Relaxed structures: Pna21 BiInO3(010) on I-42d CuInSe2(110)

2 cells of BiInO3(010) on 2 of CuInSe2(110), with [001] along [1-10]; the film is strained by −1.7% and −2.8% in the plane and +2.1% along its normal. The learned potential PET-MAD placed the film on the substrate, for up to three pairs of terminations. DFT then relaxed up to 6 Å on each side of the interface, with the rest of the substrate held and the rest of the film rigid, and the same atoms of each slab alone.

The interface (28 Bi, 22 Cu, 50 In, 84 O and 44 Se atoms), relaxed in r2SCAN+rVV10:
228
Lattice="4.7131 6.689 0 -9.4933 6.689 0 0 0 56" pbc="T T F"
Se -6.941 7.616 7.417
Se 0.162 7.616 7.417
Se -2.388 4.078 7.583
Se -4.778 10.767 7.583
In -9.012 6.515 8.288
In -1.908 6.515 8.288
Cu -6.826 9.763 8.305
Cu 0.277 9.763 8.305
Cu -6.184 6.815 9.526
Cu 0.919 6.815 9.526
Se -5.91 4.343 9.629
Se 1.193 4.343 9.629
In -1.187 3.265 9.73
In -3.577 9.954 9.73
Se -3.761 7.378 9.861
Se 3.342 7.378 9.861
Se -7.209 7.451 11.629
Se -0.106 7.451 11.629
Cu -2.399 6.683 11.736
Cu 4.705 6.683 11.736
In -4.744 3.377 11.753
In 2.359 3.377 11.753
Se -2.302 4.273 11.887
Se -4.692 10.962 11.887
Se -1.115 0.937 13.677
Se -3.506 7.626 13.677
Cu -1.195 3.345 13.801
In -5.942 6.689 13.801
In 1.161 6.689 13.801
Cu -3.585 10.034 13.801
Se 1.099 4.08 13.924
Se -1.291 10.769 13.924
Se -2.453 4.08 15.723
Se -4.843 10.769 15.723
In 0 0 15.847
Cu -4.747 3.344 15.847
Cu 2.357 3.344 15.847
In -2.39 6.689 15.847
Se -7.057 7.626 15.97
Se 0.046 7.626 15.97
Se -5.862 4.282 17.769
Se 1.241 4.282 17.769
In -1.195 3.345 17.892
Cu -5.942 6.689 17.892
Cu 1.161 6.689 17.892
In -3.585 10.034 17.892
Se -3.648 7.424 18.016
Se 3.455 7.424 18.016
Se -7.199 7.424 19.814
Se -0.096 7.424 19.814
Cu 0 0 19.938
In -4.747 3.344 19.938
In 2.357 3.344 19.938
Cu -2.39 6.689 19.938
Se -2.31 4.282 20.061
Se -4.701 10.971 20.061
Se -1.115 0.937 21.86
Se -3.506 7.626 21.86
Cu -1.195 3.345 21.984
In -5.942 6.689 21.984
In 1.161 6.689 21.984
Cu -3.585 10.034 21.984
Se 1.099 4.08 22.107
Se -1.291 10.769 22.107
Se -2.465 4.109 23.867
Se -4.863 10.75 23.891
Cu -0.001 9.987 23.984
In -4.762 13.355 24.011
Cu 2.324 3.39 24.065
In -2.395 6.712 24.05
Se -7.062 7.667 24.13
Se 0.05 7.61 24.165
Se -5.84 4.3 25.853
Cu -5.851 6.682 25.944
In -1.206 3.303 25.995
Se 1.182 4.341 25.975
In -3.514 10.035 26.014
Cu 1.102 6.736 26.148
Se 3.398 7.424 26.115
Se -3.596 7.437 26.27
Cu 0.098 0.299 27.945
In -7.009 9.828 27.85
Cu -2.159 6.574 28.01
Se -7.006 7.283 27.972
Se -4.765 11.189 28.006
Se -2.384 4.198 28.107
Se 0.023 7.525 28.155
In -0.294 10.161 28.162
O -0.197 1.61 29.486
O -1.993 9.631 29.522
O -4.963 5.11 29.59
O 2.472 6.104 29.866
Bi -4.52 8.127 30.029
O -7.169 9.948 29.969
O -2.753 6.867 30.24
Bi -2.142 1.527 30.332
Bi -6.952 4.906 30.429
Bi 0.606 4.951 30.433
In -8.029 8.072 30.675
In -1.031 8.174 30.696
In -5.681 11.454 30.734
In -3.232 4.809 30.777
O 0.523 9.581 31.344
O -6.09 7.31 31.382
O -4.249 12.875 31.421
O -1.374 4.023 31.487
O -4.465 9.851 31.459
O 0.101 6.64 31.682
O 2.166 4.798 32.214
O 0.81 2.045 32.595
O 2.838 7.873 32.568
O -2.004 8.432 32.552
O -1.95 11.296 32.589
O -3.909 5.393 32.67
In -0.946 3.104 33.347
In -5.618 6.412 33.348
Bi -4.669 3.31 33.448
In 1.452 6.444 33.405
In -3.341 9.793 33.367
Bi -1.757 6.416 33.455
Bi -9.381 6.767 33.5
Bi -6.585 9.642 33.494
O -0.008 4.875 34.123
O -4.752 8.228 34.066
O -4.869 11.018 34.271
O 0.012 7.672 34.397
O -7.38 6.957 34.492
O -2.681 3.469 34.557
O -0.326 1.895 35.13
O -5.073 5.239 35.13
O 2.268 6.009 35.345
O -2.478 9.353 35.345
O -2.363 6.549 35.603
O -7.109 9.893 35.603
Bi -2.274 1.776 36.273
Bi 0.615 4.742 36.257
In -3.313 4.784 36.277
Bi -7.021 5.12 36.273
In -8.06 8.129 36.277
Bi -4.131 8.086 36.257
In -0.941 8.116 36.263
In -5.688 11.46 36.263
O 0.405 9.606 36.94
O -4.342 12.95 36.94
O -1.625 3.746 37.185
O -6.371 7.09 37.185
O 0.071 6.61 37.409
O -4.676 9.955 37.409
O 2.442 4.938 37.992
O -2.304 8.282 37.992
O 0.75 2.072 38.221
O -3.997 5.417 38.221
O 2.78 7.931 38.464
O -1.967 11.276 38.464
In -0.939 3.111 39.127
Bi -4.646 3.449 39.129
Bi -1.759 6.415 39.146
In 1.431 6.443 39.14
In -5.686 6.455 39.127
Bi -9.393 6.794 39.129
Bi -6.506 9.759 39.146
In -3.316 9.788 39.14
O 0.012 4.876 39.8
O -4.735 8.22 39.8
O -0.107 7.682 40.057
O -4.854 11.026 40.057
O -2.698 3.565 40.276
O -7.444 6.91 40.276
O -0.326 1.895 40.863
O -5.073 5.239 40.863
O 2.268 6.009 41.078
O -2.478 9.353 41.078
O -2.363 6.549 41.336
O -7.109 9.893 41.336
Bi -2.274 1.776 42.007
Bi 0.615 4.742 41.99
In -3.313 4.784 42.01
Bi -7.021 5.12 42.007
In -8.06 8.129 42.01
Bi -4.131 8.086 41.99
In -0.941 8.116 41.996
In -5.688 11.46 41.996
O 0.405 9.606 42.673
O -4.342 12.95 42.673
O -1.625 3.746 42.919
O -6.371 7.09 42.919
O 0.071 6.61 43.142
O -4.676 9.955 43.142
O 2.386 4.965 43.728
O -2.361 8.309 43.728
O 0.756 2.127 43.936
O -3.991 5.472 43.936
O 2.801 7.897 44.135
O -1.946 11.241 44.135
Bi 0.042 0.064 44.822
Bi -4.705 3.409 44.822
Bi -1.803 6.432 44.797
Bi -6.55 9.776 44.797
In -0.902 3.139 44.872
In -5.649 6.483 44.872
In 1.4 6.478 44.928
In -3.346 9.822 44.928
O -0.18 7.794 45.575
O -4.927 11.138 45.575
O -0.047 4.955 45.743
O -4.794 8.299 45.743
O -2.68 3.311 46.009
O -7.426 6.656 46.009
O -0.364 1.977 46.602
O -5.111 5.322 46.602
O 2.341 6.324 46.835
O -2.405 9.669 46.835
O 2.28 3.352 46.888
O -2.467 6.697 46.888
In -3.292 4.839 47.485
In -8.039 8.184 47.485
In -0.973 8.282 47.514
In -5.719 11.626 47.514
Bi -2.261 1.961 47.898
Bi 0.347 4.941 47.936
Bi -7.008 5.306 47.898
Bi -4.4 8.286 47.936
O -4.224 3.007 48.153
O -8.97 6.351 48.153
O -1.611 4.067 48.458
O -6.357 7.411 48.458
O -0.017 6.853 48.591
O -4.764 10.198 48.591

The strained slab of Pna21 BiInO3(010) alone (28 Bi, 28 In and 84 O atoms), relaxed in r2SCAN+rVV10:
140
Lattice="4.7131 6.689 0 -9.4933 6.689 0 0 0 32" pbc="T T F"
O -1.919 9.554 6.516
O -0.182 1.849 6.586
O -4.868 5.522 6.693
O 2.62 6.029 6.697
Bi -4.478 7.909 6.958
O -7.069 9.915 7.014
Bi -6.824 4.818 7.186
Bi 2.619 8.134 7.232
Bi 0.795 4.794 7.279
O -2.679 6.892 7.424
In -8.018 8.118 7.663
In -0.993 8.23 7.732
In -5.622 11.367 7.717
In -3.238 4.821 7.786
O -4.129 2.937 8.331
O -6.108 7.398 8.346
O -4.367 9.779 8.318
O -4.215 12.857 8.318
O -1.355 4.081 8.369
O 0.268 6.691 8.395
O 2.19 4.835 9.137
O 2.857 7.888 9.404
O -1.91 11.299 9.361
O 0.829 2.058 9.585
O -1.895 8.465 9.618
O -3.836 5.484 9.688
In -0.938 3.119 10.229
In -5.645 6.396 10.234
In -3.33 9.817 10.236
In 1.419 6.465 10.276
Bi -1.827 6.382 10.358
Bi -9.392 6.752 10.407
Bi -6.574 9.628 10.403
Bi 0.041 9.96 10.441
O -0.009 4.898 11.02
O -4.76 8.229 10.97
O -4.837 11.034 11.171
O 0.144 7.767 11.347
O -7.397 6.925 11.396
O -2.656 3.494 11.457
O -0.333 1.901 12.029
O -5.08 5.246 12.029
O 2.261 6.015 12.245
O -2.485 9.36 12.245
O -2.37 6.555 12.502
O -7.116 9.9 12.502
Bi -2.281 1.782 13.173
Bi 0.608 4.748 13.156
In -3.32 4.791 13.176
Bi -7.028 5.127 13.173
In -8.067 8.136 13.176
Bi -4.138 8.093 13.156
In -0.948 8.122 13.162
In -5.695 11.467 13.162
O 0.398 9.613 13.839
O -4.349 12.957 13.839
O -1.631 3.752 14.085
O -6.378 7.097 14.085
O 0.064 6.617 14.308
O -4.682 9.961 14.308
O 2.435 4.944 14.892
O -2.311 8.289 14.892
O 0.743 2.079 15.12
O -4.004 5.423 15.12
O 2.773 7.938 15.363
O -1.974 11.283 15.363
In -0.946 3.118 16.026
Bi -4.653 3.456 16.028
Bi -1.766 6.421 16.046
In 1.424 6.45 16.039
In -5.693 6.462 16.026
Bi -9.4 6.8 16.028
Bi -6.513 9.766 16.046
In -3.322 9.794 16.039
O 0.005 4.882 16.699
O -4.742 8.227 16.699
O -0.114 7.688 16.956
O -4.86 11.033 16.956
O -2.704 3.572 17.176
O -7.451 6.917 17.176
O -0.333 1.901 17.762
O -5.08 5.246 17.762
O 2.261 6.015 17.978
O -2.485 9.36 17.978
O -2.37 6.555 18.235
O -7.116 9.9 18.235
Bi -2.281 1.782 18.906
Bi 0.608 4.748 18.889
In -3.32 4.791 18.91
Bi -7.028 5.127 18.906
In -8.067 8.136 18.91
Bi -4.138 8.093 18.889
In -0.948 8.122 18.896
In -5.695 11.467 18.896
O 0.398 9.613 19.572
O -4.349 12.957 19.572
O -1.631 3.752 19.818
O -6.378 7.097 19.818
O 0.064 6.617 20.041
O -4.682 9.961 20.041
O 2.379 4.971 20.627
O -2.368 8.316 20.627
O 0.749 2.134 20.835
O -3.998 5.479 20.835
O 2.794 7.903 21.034
O -1.953 11.248 21.034
Bi 0.035 0.071 21.721
Bi -4.711 3.415 21.721
Bi -1.81 6.438 21.696
Bi -6.557 9.783 21.696
In -0.909 3.145 21.771
In -5.655 6.49 21.771
In 1.393 6.484 21.827
In -3.353 9.829 21.827
O -0.187 7.8 22.475
O -4.934 11.145 22.475
O -0.054 4.961 22.643
O -4.801 8.306 22.643
O -2.686 3.318 22.909
O -7.433 6.662 22.909
O -0.371 1.984 23.502
O -5.118 5.328 23.502
O 2.335 6.331 23.734
O -2.412 9.675 23.734
O 2.273 3.359 23.787
O -2.474 6.703 23.787
In -3.299 4.846 24.385
In -8.046 8.191 24.385
In -0.98 8.288 24.413
In -5.726 11.633 24.413
Bi -2.268 1.968 24.798
Bi 0.34 4.948 24.836
Bi -7.015 5.312 24.798
Bi -4.407 8.293 24.836
O -4.231 3.013 25.052
O -8.977 6.358 25.052
O -1.617 4.074 25.357
O -6.364 7.418 25.357
O -0.024 6.86 25.491
O -4.771 10.204 25.491
